Relaxed structures from a DFT study of these cases:
- the reaction N-H* + HfCl4 → N-HfCl3* + HCl on amorphous Si3N4 with 4.3 NH2 and 4.3 NH per nm²
- HfCl4 adsorbed on amorphous Si3N4 with 4.3 NH2 and 4.3 NH per nm²

They can include metastable forms and reference structures, such as a clean host or a free molecule. Learned potentials proposed many of the starting structures, and made any amorphous part.

A slab (Cl4H28HfN46Si31), relaxed in r2SCAN+rVV10 with the first 39 atoms held:
110
Lattice="10.7284 0 0 0.5929 10.8538 0 0 0 27.5" pbc="T T F"
H 2.188 4.547 6
H 5.754 2.33 6.18
H 10.494 4.26 6.169
H 3.997 7.335 6.398
H 6.981 8.052 6.418
H 3.483 2.948 6.589
H 6.258 10.457 6.727
H 5.228 4.858 6.786
Si 1.007 4.578 6.898
H 1.956 8.568 7.009
H 10.335 1.802 7.178
N 3.734 6.919 7.282
Si 5.192 1.868 7.478
N 3.711 2.662 7.536
N 8.811 6.255 7.483
H 2.967 10.382 7.474
N 5.474 0.144 7.553
H 8.732 0.884 7.606
H 11.187 8.916 7.608
N 0.959 6.191 7.706
Si 7.428 7.49 7.714
N 8.138 0.096 7.828
Si 4.791 5.75 7.882
Si 2.231 7.385 7.867
N 10.335 8.554 8.019
N 1.193 3.546 8.276
Si 10.277 6.88 8.401
N 3.258 10.443 8.433
Si 10.619 2.415 8.501
N 6.178 6.616 8.522
Si 6.696 0.455 8.708
N 6.376 2.136 8.84
Si 2.89 3.427 8.774
Si 9.291 9.658 8.783
Si 8.696 4.95 8.914
N 7.897 8.588 8.904
N 9.094 3.269 8.985
N 3.942 4.813 9.137
N 2.371 7.853 9.543
Si 2.259 0.801 9.607
N 0.539 1.129 9.551
Si 3.478 9.26 9.638
Si 7.5 3.03 9.834
N 9.796 5.971 9.785
N 7.271 4.737 9.881
N 3.074 2.262 9.997
N 4.979 8.653 10.027
Si 6.648 8.909 10.044
Si 6.429 6.197 10.216
N 7.102 10.529 10.344
N 9.648 10.499 10.318
Si 3.91 5.098 10.826
N 3.402 10.573 10.823
Si 10.529 0.245 10.878
Si 1.953 7.067 11.108
N 7.044 7.582 11.091
N 5.01 6.281 11.23
N 2.283 5.344 11.28
Si 10.012 5.76 11.445
N 7.806 2.469 11.452
Si 8.417 10.341 11.517
Si 3.657 2.45 11.62
N 4.608 3.803 11.618
Si 4.717 7.928 11.627
N 0.989 9.687 11.632
N 10.509 4.125 11.798
N 11.096 7.066 11.771
N 3.042 7.977 12.142
N 4.759 1.275 12.217
N 10.474 1.352 12.236
Si 4.444 10.695 12.202
Si 9.43 2.784 12.268
Si 1.423 4.253 12.384
Si 10.613 8.595 12.433
N 8.933 8.868 12.373
H 5.101 3.999 12.489
N 8.684 6.007 12.49
Si 6.475 1.798 12.555
N 2.195 2.684 12.561
Si 7.892 7.507 12.575
N 5.298 9.265 12.588
N 7.408 0.412 12.898
Si 2.158 9.309 12.874
Si 1.247 1.387 13.145
H 8.64 5.374 13.28
N 2.998 10.821 13.351
H 5.447 9.122 13.58
H 7.833 10.707 13.724
N 6.233 2.955 13.776
N 9.117 3.192 13.921
N 0.822 8.854 13.882
N 1.338 4.783 14.025
H 7.033 3.473 14.11
N 7.08 7.516 14.07
H 1.05 5.738 14.196
H 9.897 3.68 14.352
H 8.755 2.48 14.542
H 5.546 2.767 14.498
H 6.669 6.689 14.472
H 2.146 4.567 14.599
H 0.902 8.257 14.691
H 6.998 8.31 14.686
N 0.93 1.381 14.892
H 0.095 0.84 15.116
H 0.865 2.281 15.359
Cl 3.398 8.644 15.54
Hf 2.873 0.239 15.602
Cl 5.878 10.756 15.556
Cl 3.529 2.597 15.731
Cl 1.862 0.211 17.715

A slab (Cl4H28HfN46Si31), relaxed in r2SCAN+rVV10 with the first 39 atoms held:
110
Lattice="10.7284 0 0 0.5929 10.8538 0 0 0 27.5" pbc="T T F"
H 2.188 4.547 6
H 5.754 2.33 6.18
H 10.494 4.26 6.169
H 3.997 7.335 6.398
H 6.981 8.052 6.418
H 3.483 2.948 6.589
H 6.258 10.457 6.727
H 5.228 4.858 6.786
Si 1.007 4.578 6.898
H 1.956 8.568 7.009
H 10.335 1.802 7.178
N 3.734 6.919 7.282
Si 5.192 1.868 7.478
N 3.711 2.662 7.536
N 8.811 6.255 7.483
H 2.967 10.382 7.474
N 5.474 0.144 7.553
H 8.732 0.884 7.606
H 11.187 8.916 7.608
N 0.959 6.191 7.706
Si 7.428 7.49 7.714
N 8.138 0.096 7.828
Si 4.791 5.75 7.882
Si 2.231 7.385 7.867
N 10.335 8.554 8.019
N 1.193 3.546 8.276
Si 10.277 6.88 8.401
N 3.258 10.443 8.433
Si 10.619 2.415 8.501
N 6.178 6.616 8.522
Si 6.696 0.455 8.708
N 6.376 2.136 8.84
Si 2.89 3.427 8.774
Si 9.291 9.658 8.783
Si 8.696 4.95 8.914
N 7.897 8.588 8.904
N 9.094 3.269 8.985
N 3.942 4.813 9.137
N 2.371 7.853 9.543
Si 2.256 0.791 9.621
N 0.535 1.138 9.565
Si 3.489 9.259 9.629
Si 7.493 3.033 9.843
N 9.803 5.949 9.785
N 7.273 4.745 9.886
N 3.076 2.254 9.992
N 4.984 8.631 9.997
Si 6.641 8.923 10.041
Si 6.431 6.204 10.22
N 7.102 10.537 10.342
N 9.645 10.515 10.319
Si 3.93 5.089 10.823
N 3.403 10.547 10.823
Si 10.507 0.298 10.907
Si 1.97 7.05 11.075
N 7.023 7.605 11.119
N 5.017 6.279 11.244
N 2.306 5.339 11.278
N 7.775 2.48 11.466
Si 10.027 5.751 11.454
Si 8.415 10.344 11.515
Si 3.645 2.449 11.619
N 4.639 3.783 11.593
Si 4.726 7.941 11.612
N 11.101 7.083 11.679
N 0.939 9.721 11.668
N 10.521 4.135 11.885
N 3.039 7.979 12.106
N 4.723 1.268 12.242
N 10.465 1.377 12.274
Si 9.412 2.788 12.305
Si 4.367 10.708 12.283
Si 1.458 4.281 12.415
Si 10.62 8.566 12.365
N 8.964 8.873 12.372
H 5.099 3.993 12.476
N 8.711 6.036 12.508
Si 6.434 1.778 12.551
N 2.218 2.706 12.573
Si 7.913 7.527 12.575
N 5.237 9.276 12.602
Si 2.186 9.349 12.78
N 7.341 0.376 12.883
Si 1.253 1.427 13.24
H 8.643 5.388 13.285
N 2.904 10.822 13.334
H 5.746 9.118 13.467
N 6.169 2.881 13.829
H 8.043 10.783 13.782
N 8.976 3.18 13.938
N 1.492 5.161 13.908
N 0.949 8.538 13.865
H 1.233 7.549 13.958
N 7.081 7.697 14.07
H 6.926 3.433 14.204
H 2.397 5.542 14.164
H 8.563 2.402 14.445
H 6.513 6.945 14.434
H 5.432 2.691 14.491
H 9.814 3.423 14.459
H 1.114 4.691 14.723
N 0.784 1.911 14.818
H 7.614 8.118 14.822
H 10.731 1.411 15.229
H 1.536 1.914 15.497
Cl 9.715 10.309 15.559
Cl 3.123 7.925 15.845
Hf 0.943 8.944 16.027
Cl 10.551 7.179 17.025
Cl 1.747 10.566 17.526

A slab (Cl4H28HfN46Si31), relaxed in r2SCAN+rVV10 with the first 39 atoms held:
110
Lattice="10.7284 0 0 0.5929 10.8538 0 0 0 27.5" pbc="T T F"
H 2.188 4.547 6
H 5.754 2.33 6.18
H 10.494 4.26 6.169
H 3.997 7.335 6.398
H 6.981 8.052 6.418
H 3.483 2.948 6.589
H 6.258 10.457 6.727
H 5.228 4.858 6.786
Si 1.007 4.578 6.898
H 1.956 8.568 7.009
H 10.335 1.802 7.178
N 3.734 6.919 7.282
Si 5.192 1.868 7.478
N 3.711 2.662 7.536
N 8.811 6.255 7.483
H 2.967 10.382 7.474
N 5.474 0.144 7.553
H 8.732 0.884 7.606
H 11.187 8.916 7.608
N 0.959 6.191 7.706
Si 7.428 7.49 7.714
N 8.138 0.096 7.828
Si 4.791 5.75 7.882
Si 2.231 7.385 7.867
N 10.335 8.554 8.019
N 1.193 3.546 8.276
Si 10.277 6.88 8.401
N 3.258 10.443 8.433
Si 10.619 2.415 8.501
N 6.178 6.616 8.522
Si 6.696 0.455 8.708
N 6.376 2.136 8.84
Si 2.89 3.427 8.774
Si 9.291 9.658 8.783
Si 8.696 4.95 8.914
N 7.897 8.588 8.904
N 9.094 3.269 8.985
N 3.942 4.813 9.137
N 2.371 7.853 9.543
Si 2.257 0.795 9.616
N 0.535 1.135 9.561
Si 3.482 9.264 9.632
Si 7.497 3.029 9.847
N 9.811 5.952 9.788
N 7.271 4.741 9.883
N 3.074 2.261 9.997
N 4.978 8.635 9.99
Si 6.635 8.929 10.034
Si 6.432 6.206 10.219
N 7.107 10.537 10.344
N 9.65 10.507 10.323
Si 3.928 5.094 10.822
N 3.41 10.56 10.814
Si 10.518 0.28 10.907
Si 1.963 7.062 11.084
N 7.021 7.615 11.101
N 5.015 6.284 11.239
N 2.299 5.344 11.277
N 7.788 2.467 11.472
Si 10.011 5.762 11.457
Si 8.424 10.341 11.52
Si 3.64 2.445 11.628
N 4.614 3.793 11.615
Si 4.715 7.945 11.606
N 0.945 9.702 11.676
N 11.11 7.057 11.751
N 10.516 4.159 11.927
N 3.031 7.995 12.092
N 4.732 1.269 12.242
N 10.472 1.375 12.262
Si 9.428 2.776 12.326
Si 4.376 10.705 12.268
Si 1.46 4.265 12.38
N 8.642 6.012 12.441
Si 10.63 8.554 12.418
N 8.967 8.866 12.396
H 5.106 3.999 12.482
Si 6.444 1.78 12.557
N 2.195 2.691 12.573
Si 7.888 7.526 12.559
N 5.256 9.279 12.581
Si 2.183 9.34 12.823
N 7.376 0.389 12.907
Si 1.254 1.372 13.259
H 8.663 5.473 13.296
N 2.939 10.814 13.327
H 5.727 9.116 13.468
H 7.831 10.666 13.726
N 6.169 2.889 13.827
N 0.94 8.595 13.926
N 9.046 3.124 13.965
N 1.671 5.015 14.006
N 7.024 7.684 14.035
H 2.686 4.984 14.147
H 6.927 3.437 14.202
H 6.255 7.055 14.238
H 5.418 2.728 14.481
H 9.492 3.876 14.471
H 8.65 2.425 14.573
H 0.632 9.338 14.562
H 1.335 4.327 14.686
N 0.788 1.548 14.877
H 7.62 7.726 14.853
Cl 3.764 7.233 15.106
H 10.702 2.043 15.191
Cl 9.786 6.29 15.43
Hf 1.403 6.922 15.529
H 1.397 1.253 15.623
Cl 1.839 5.218 17.138
Cl 1.135 8.692 17.063

A slab (Cl4H28HfN46Si31), relaxed in r2SCAN+rVV10 with the first 39 atoms held:
110
Lattice="10.7284 0 0 0.5929 10.8538 0 0 0 27.5" pbc="T T F"
H 2.188 4.547 6
H 5.754 2.33 6.18
H 10.494 4.26 6.169
H 3.997 7.335 6.398
H 6.981 8.052 6.418
H 3.483 2.948 6.589
H 6.258 10.457 6.727
H 5.228 4.858 6.786
Si 1.007 4.578 6.898
H 1.956 8.568 7.009
H 10.335 1.802 7.178
N 3.734 6.919 7.282
Si 5.192 1.868 7.478
N 3.711 2.662 7.536
N 8.811 6.255 7.483
H 2.967 10.382 7.474
N 5.474 0.144 7.553
H 8.732 0.884 7.606
H 11.187 8.916 7.608
N 0.959 6.191 7.706
Si 7.428 7.49 7.714
N 8.138 0.096 7.828
Si 4.791 5.75 7.882
Si 2.231 7.385 7.867
N 10.335 8.554 8.019
N 1.193 3.546 8.276
Si 10.277 6.88 8.401
N 3.258 10.443 8.433
Si 10.619 2.415 8.501
N 6.178 6.616 8.522
Si 6.696 0.455 8.708
N 6.376 2.136 8.84
Si 2.89 3.427 8.774
Si 9.291 9.658 8.783
Si 8.696 4.95 8.914
N 7.897 8.588 8.904
N 9.094 3.269 8.985
N 3.942 4.813 9.137
N 2.371 7.853 9.543
Si 2.261 0.794 9.613
N 0.541 1.137 9.559
Si 3.483 9.265 9.633
Si 7.497 3.027 9.835
N 9.807 5.954 9.795
N 7.273 4.741 9.889
N 3.089 2.253 9.98
N 4.977 8.634 10.007
Si 6.638 8.92 10.041
Si 6.424 6.203 10.221
N 7.103 10.532 10.343
N 9.646 10.519 10.315
Si 3.918 5.107 10.816
N 3.414 10.561 10.816
Si 10.531 0.256 10.893
Si 1.947 7.083 11.104
N 7.033 7.595 11.102
N 2.281 5.35 11.248
N 5.005 6.294 11.248
N 7.794 2.441 11.44
Si 10.009 5.759 11.466
Si 8.423 10.35 11.513
Si 3.671 2.445 11.595
N 4.62 3.805 11.592
Si 4.693 7.954 11.624
N 0.962 9.669 11.613
N 11.098 7.051 11.788
N 10.5 4.139 11.927
N 4.742 1.27 12.225
N 3.024 7.991 12.154
N 10.496 1.353 12.257
Si 9.414 2.74 12.305
Si 1.458 4.235 12.326
Si 4.368 10.717 12.274
Si 10.625 8.584 12.446
N 8.95 8.875 12.377
Si 6.449 1.785 12.544
N 2.216 2.697 12.515
H 5.125 3.992 12.457
N 8.67 6.019 12.499
Si 7.9 7.529 12.558
N 5.245 9.285 12.601
N 7.384 0.4 12.903
Si 2.131 9.373 12.859
Si 1.279 1.421 13.209
N 2.328 0 13.328
H 8.703 5.482 13.356
H 5.726 9.117 13.48
H 7.845 10.682 13.725
N 6.167 2.921 13.778
N 8.997 2.975 13.936
N 0.849 8.827 13.888
N 1.689 4.942 13.963
H 2.676 5.207 14.008
H 1.182 5.825 14.036
N 7.044 7.661 14.055
H 6.915 3.472 14.162
H 6.455 6.885 14.332
H 5.372 2.819 14.394
H 8.476 2.283 14.45
H 9.333 3.73 14.519
H 0.915 8.233 14.702
H 7.617 7.919 14.849
N 0.835 1.93 14.862
H 10.558 1.829 14.986
H 1.284 1.287 15.515
Cl 3.584 2.897 15.81
Cl 10.045 5.226 15.867
Hf 1.443 3.976 16.071
Cl 2.488 5.902 16.95
Cl 0.672 2.764 17.931

A slab (Cl4H28HfN46Si31), relaxed in r2SCAN+rVV10 with the first 39 atoms held:
110
Lattice="10.7284 0 0 0.5929 10.8538 0 0 0 27.5" pbc="T T F"
H 2.188 4.547 6
H 5.754 2.33 6.18
H 10.494 4.26 6.169
H 3.997 7.335 6.398
H 6.981 8.052 6.418
H 3.483 2.948 6.589
H 6.258 10.457 6.727
H 5.228 4.858 6.786
Si 1.007 4.578 6.898
H 1.956 8.568 7.009
H 10.335 1.802 7.178
N 3.734 6.919 7.282
Si 5.192 1.868 7.478
N 3.711 2.662 7.536
N 8.811 6.255 7.483
H 2.967 10.382 7.474
N 5.474 0.144 7.553
H 8.732 0.884 7.606
H 11.187 8.916 7.608
N 0.959 6.191 7.706
Si 7.428 7.49 7.714
N 8.138 0.096 7.828
Si 4.791 5.75 7.882
Si 2.231 7.385 7.867
N 10.335 8.554 8.019
N 1.193 3.546 8.276
Si 10.277 6.88 8.401
N 3.258 10.443 8.433
Si 10.619 2.415 8.501
N 6.178 6.616 8.522
Si 6.696 0.455 8.708
N 6.376 2.136 8.84
Si 2.89 3.427 8.774
Si 9.291 9.658 8.783
Si 8.696 4.95 8.914
N 7.897 8.588 8.904
N 9.094 3.269 8.985
N 3.942 4.813 9.137
N 2.371 7.853 9.543
Si 2.263 0.793 9.615
N 0.543 1.14 9.56
Si 3.489 9.262 9.631
Si 7.494 3.03 9.84
N 9.805 5.963 9.786
N 7.277 4.744 9.895
N 3.074 2.263 9.998
N 4.981 8.628 10.007
Si 6.64 8.916 10.045
Si 6.427 6.206 10.217
N 7.105 10.531 10.34
N 9.649 10.527 10.311
Si 3.939 5.094 10.822
N 3.431 10.561 10.806
Si 10.534 0.261 10.894
Si 1.968 7.089 11.113
N 7.037 7.589 11.107
N 5.011 6.291 11.236
N 2.322 5.357 11.316
Si 10.028 5.756 11.446
N 7.793 2.458 11.458
Si 8.428 10.332 11.504
Si 3.682 2.449 11.607
N 4.681 3.78 11.562
Si 4.704 7.947 11.629
N 0.98 9.668 11.584
N 10.526 4.114 11.815
N 0.388 7.048 11.775
N 4.748 1.263 12.23
N 3.033 8.003 12.157
N 10.504 1.363 12.266
Si 9.426 2.761 12.274
Si 1.455 4.245 12.332
N 8.964 8.856 12.349
Si 4.382 10.706 12.262
Si 10.636 8.587 12.418
H 5.075 4.039 12.46
N 8.736 6.029 12.527
Si 6.457 1.761 12.55
N 2.256 2.73 12.585
Si 7.915 7.515 12.562
N 5.263 9.281 12.595
N 7.395 0.378 12.889
Si 2.14 9.387 12.852
Si 1.288 1.417 13.223
H 8.549 5.304 13.212
N 2.35 0.003 13.308
H 5.759 9.127 13.469
H 7.892 10.679 13.728
N 6.208 2.774 13.896
N 8.983 3.21 13.888
N 0.836 8.87 13.858
N 1.278 4.897 14.036
N 7.056 7.678 14.049
H 6.792 3.556 14.14
H 0.394 5.411 14.058
H 5.301 2.816 14.33
H 6.347 6.994 14.29
H 8.408 2.54 14.387
Cl 4.39 5.409 14.433
H 9.789 3.396 14.472
H 1.068 4.021 14.557
N 0.832 1.926 14.821
H 0.814 8.413 14.755
H 7.65 7.824 14.857
H 10.755 1.44 15.198
H 1.588 1.816 15.489
Hf 2.421 5.988 15.659
Cl 3.264 8.126 16.137
Cl 10.89 6.579 16.288
Cl 2.765 4.469 17.368

A slab (H28N46Si31), relaxed in r2SCAN+rVV10 with the first 39 atoms held:
105
Lattice="10.7284 0 0 0.5929 10.8538 0 0 0 27.5" pbc="T T F"
H 2.188 4.547 6
H 5.754 2.33 6.18
H 10.494 4.26 6.169
H 3.997 7.335 6.398
H 6.981 8.052 6.418
H 3.483 2.948 6.589
H 6.258 10.457 6.727
H 5.228 4.858 6.786
Si 1.007 4.578 6.898
H 1.956 8.568 7.009
H 10.335 1.802 7.178
N 3.734 6.919 7.282
Si 5.192 1.868 7.478
N 3.711 2.662 7.536
N 8.811 6.255 7.483
H 2.967 10.382 7.474
N 5.474 0.144 7.553
H 8.732 0.884 7.606
H 11.187 8.916 7.608
N 0.959 6.191 7.706
Si 7.428 7.49 7.714
N 8.138 0.096 7.828
Si 4.791 5.75 7.882
Si 2.231 7.385 7.867
N 10.335 8.554 8.019
N 1.193 3.546 8.276
Si 10.277 6.88 8.401
N 3.258 10.443 8.433
Si 10.619 2.415 8.501
N 6.178 6.616 8.522
Si 6.696 0.455 8.708
N 6.376 2.136 8.84
Si 2.89 3.427 8.774
Si 9.291 9.658 8.783
Si 8.696 4.95 8.914
N 7.897 8.588 8.904
N 9.094 3.269 8.985
N 3.942 4.813 9.137
N 2.371 7.853 9.543
Si 2.262 0.795 9.617
N 0.54 1.137 9.561
Si 3.485 9.262 9.629
Si 7.499 3.027 9.839
N 9.796 5.969 9.782
N 7.276 4.74 9.896
N 3.078 2.261 9.998
N 4.979 8.625 10
Si 6.639 8.917 10.04
Si 6.424 6.198 10.214
N 7.103 10.53 10.345
N 9.648 10.522 10.318
Si 3.923 5.091 10.825
N 3.428 10.559 10.808
Si 10.531 0.27 10.905
Si 1.964 7.062 11.103
N 7.038 7.587 11.095
N 5.013 6.282 11.249
N 2.299 5.338 11.286
Si 10.029 5.744 11.437
N 7.795 2.452 11.458
Si 8.426 10.338 11.51
Si 3.656 2.448 11.623
N 4.643 3.787 11.595
Si 4.7 7.943 11.614
N 0.962 9.674 11.609
N 10.511 4.11 11.782
N 11.108 7.046 11.76
N 3.034 7.985 12.144
N 4.74 1.267 12.247
N 10.504 1.356 12.277
Si 9.448 2.758 12.271
Si 4.377 10.703 12.267
Si 1.427 4.237 12.368
Si 10.635 8.571 12.421
N 8.957 8.86 12.375
Si 6.455 1.771 12.542
H 5.11 4.004 12.471
N 8.734 6.028 12.518
Si 7.916 7.509 12.541
N 2.223 2.707 12.578
N 5.267 9.274 12.584
Si 2.141 9.358 12.835
N 7.391 0.387 12.9
H 8.518 5.299 13.186
Si 1.305 1.396 13.276
N 2.942 10.811 13.318
H 5.736 9.107 13.468
H 7.864 10.67 13.725
N 6.214 2.888 13.82
N 9.067 3.223 13.909
N 0.858 8.801 13.875
N 1.286 4.835 13.998
N 7.03 7.617 14.036
H 0.971 5.795 14.071
H 7.022 3.358 14.206
H 9.844 3.752 14.298
H 6.431 6.829 14.255
H 8.868 2.444 14.526
H 5.483 2.698 14.489
H 2.117 4.716 14.565
H 0.971 8.12 14.612
H 7.627 7.787 14.836
N 1.021 1.72 14.928
H 0.603 2.588 15.221
H 0.742 0.946 15.511

A slab (H28N46Si31), relaxed in r2SCAN+rVV10 with the first 39 atoms held:
105
Lattice="10.7284 0 0 0.5929 10.8538 0 0 0 27.5" pbc="T T F"
H 2.188 4.547 6
H 5.754 2.33 6.18
H 10.494 4.26 6.169
H 3.997 7.335 6.398
H 6.981 8.052 6.418
H 3.483 2.948 6.589
H 6.258 10.457 6.727
H 5.228 4.858 6.786
Si 1.007 4.578 6.898
H 1.956 8.568 7.009
H 10.335 1.802 7.178
N 3.734 6.919 7.282
Si 5.192 1.868 7.478
N 3.711 2.662 7.536
N 8.811 6.255 7.483
H 2.967 10.382 7.474
N 5.474 0.144 7.553
H 8.732 0.884 7.606
H 11.187 8.916 7.608
N 0.959 6.191 7.706
Si 7.428 7.49 7.714
N 8.138 0.096 7.828
Si 4.791 5.75 7.882
Si 2.231 7.385 7.867
N 10.335 8.554 8.019
N 1.193 3.546 8.276
Si 10.277 6.88 8.401
N 3.258 10.443 8.433
Si 10.619 2.415 8.501
N 6.178 6.616 8.522
Si 6.696 0.455 8.708
N 6.376 2.136 8.84
Si 2.89 3.427 8.774
Si 9.291 9.658 8.783
Si 8.696 4.95 8.914
N 7.897 8.588 8.904
N 9.094 3.269 8.985
N 3.942 4.813 9.137
N 2.371 7.853 9.543
Si 2.26 0.795 9.617
N 0.538 1.134 9.559
Si 3.486 9.26 9.627
Si 7.498 3.029 9.837
N 9.798 5.966 9.785
N 7.273 4.739 9.89
N 3.067 2.266 10.007
N 4.98 8.624 9.998
Si 6.639 8.916 10.039
Si 6.424 6.198 10.215
N 7.101 10.53 10.345
N 9.644 10.518 10.317
Si 3.917 5.095 10.823
N 3.429 10.558 10.805
Si 10.525 0.266 10.897
Si 1.964 7.065 11.1
N 7.038 7.587 11.096
N 5.013 6.282 11.247
N 2.291 5.342 11.268
Si 10.037 5.743 11.443
N 7.791 2.458 11.457
Si 8.424 10.337 11.511
Si 3.646 2.451 11.634
N 4.626 3.793 11.603
Si 4.702 7.942 11.613
N 0.966 9.68 11.611
N 10.528 4.111 11.8
N 11.11 7.051 11.761
N 3.035 7.988 12.145
N 4.741 1.272 12.245
N 10.483 1.356 12.267
Si 9.441 2.777 12.273
Si 4.383 10.704 12.259
Si 1.446 4.259 12.395
Si 10.637 8.575 12.423
N 8.958 8.862 12.375
Si 6.454 1.777 12.538
H 5.098 4.014 12.475
N 8.723 6.017 12.503
Si 7.92 7.504 12.539
N 2.222 2.703 12.613
N 5.268 9.276 12.582
Si 2.147 9.365 12.838
N 7.386 0.39 12.9
Si 1.265 1.388 13.24
H 8.603 5.33 13.24
N 2.952 10.826 13.312
H 5.757 9.113 13.455
H 7.842 10.667 13.718
N 6.21 2.891 13.816
N 9.044 3.229 13.906
N 0.86 8.813 13.875
N 1.4 4.96 13.974
H 1.429 5.968 14.024
N 7.035 7.625 14.033
H 6.982 3.433 14.178
H 6.409 6.856 14.243
H 9.886 3.565 14.37
H 8.685 2.464 14.465
H 5.46 2.735 14.47
H 0.952 8.152 14.631
H 1.999 4.546 14.671
N 0.756 1.739 14.85
H 7.629 7.776 14.839
H 10.688 1.187 15.143
H 1.491 1.605 15.533

A slab (Cl3H27HfN46Si31), relaxed in r2SCAN+rVV10 with the first 39 atoms held:
108
Lattice="10.7284 0 0 0.5929 10.8538 0 0 0 27.5" pbc="T T F"
H 2.188 4.547 6
H 5.754 2.33 6.18
H 10.494 4.26 6.169
H 3.997 7.335 6.398
H 6.981 8.052 6.418
H 3.483 2.948 6.589
H 6.258 10.457 6.727
H 5.228 4.858 6.786
Si 1.007 4.578 6.898
H 1.956 8.568 7.009
H 10.335 1.802 7.178
N 3.734 6.919 7.282
Si 5.192 1.868 7.478
N 3.711 2.662 7.536
N 8.811 6.255 7.483
H 2.967 10.382 7.474
N 5.474 0.144 7.553
H 8.732 0.884 7.606
H 11.187 8.916 7.608
N 0.959 6.191 7.706
Si 7.428 7.49 7.714
N 8.138 0.096 7.828
Si 4.791 5.75 7.882
Si 2.231 7.385 7.867
N 10.335 8.554 8.019
N 1.193 3.546 8.276
Si 10.277 6.88 8.401
N 3.258 10.443 8.433
Si 10.619 2.415 8.501
N 6.178 6.616 8.522
Si 6.696 0.455 8.708
N 6.376 2.136 8.84
Si 2.89 3.427 8.774
Si 9.291 9.658 8.783
Si 8.696 4.95 8.914
N 7.897 8.588 8.904
N 9.094 3.269 8.985
N 3.942 4.813 9.137
N 2.371 7.853 9.543
Si 2.269 0.796 9.614
N 0.55 1.142 9.56
Si 3.487 9.263 9.633
Si 7.49 3.033 9.841
N 9.792 5.972 9.786
N 7.273 4.742 9.888
N 3.1 2.257 9.981
N 4.982 8.628 10.003
Si 6.642 8.918 10.044
Si 6.424 6.202 10.216
N 7.111 10.531 10.346
N 9.655 10.53 10.308
Si 3.932 5.092 10.826
N 3.429 10.564 10.81
Si 10.541 0.261 10.897
Si 1.965 7.074 11.114
N 7.043 7.584 11.093
N 5.011 6.288 11.247
N 2.309 5.341 11.304
Si 10.015 5.762 11.44
N 7.783 2.476 11.473
Si 8.439 10.34 11.506
Si 3.675 2.441 11.601
N 4.659 3.789 11.602
Si 4.701 7.948 11.622
N 0.972 9.672 11.61
N 10.504 4.121 11.795
N 11.111 7.041 11.78
N 4.751 1.264 12.225
Si 9.453 2.75 12.232
N 3.036 7.993 12.151
N 10.499 1.363 12.255
Si 1.433 4.207 12.322
Si 4.377 10.705 12.272
Si 10.637 8.578 12.434
N 8.964 8.868 12.355
N 2.227 2.687 12.523
H 5.098 4.032 12.484
N 8.686 6.004 12.498
Si 7.916 7.521 12.542
Si 6.457 1.755 12.573
N 5.268 9.279 12.589
N 7.415 0.388 12.902
Si 2.139 9.366 12.861
Si 1.287 1.402 13.267
N 2.944 10.83 13.328
H 8.934 5.706 13.443
H 5.754 9.106 13.464
H 7.916 10.676 13.734
N 6.134 2.771 13.931
N 0.853 8.814 13.877
N 9.144 3.066 13.953
N 1.325 4.763 14.015
N 7.068 7.673 14.042
H 8.45 3.801 14.066
H 0.993 5.724 14.089
H 6.521 6.869 14.33
H 8.777 2.22 14.389
H 5.245 2.571 14.371
H 2.241 4.74 14.461
H 6.808 2.982 14.648
H 0.895 8.22 14.692
N 0.847 1.862 14.839
H 7.672 7.914 14.819
H 1.273 1.265 15.544
Cl 9.594 5.769 15.632
Hf 10.757 3.551 15.655
Cl 9.165 2.542 17.101
Cl 1.764 4.077 17.177
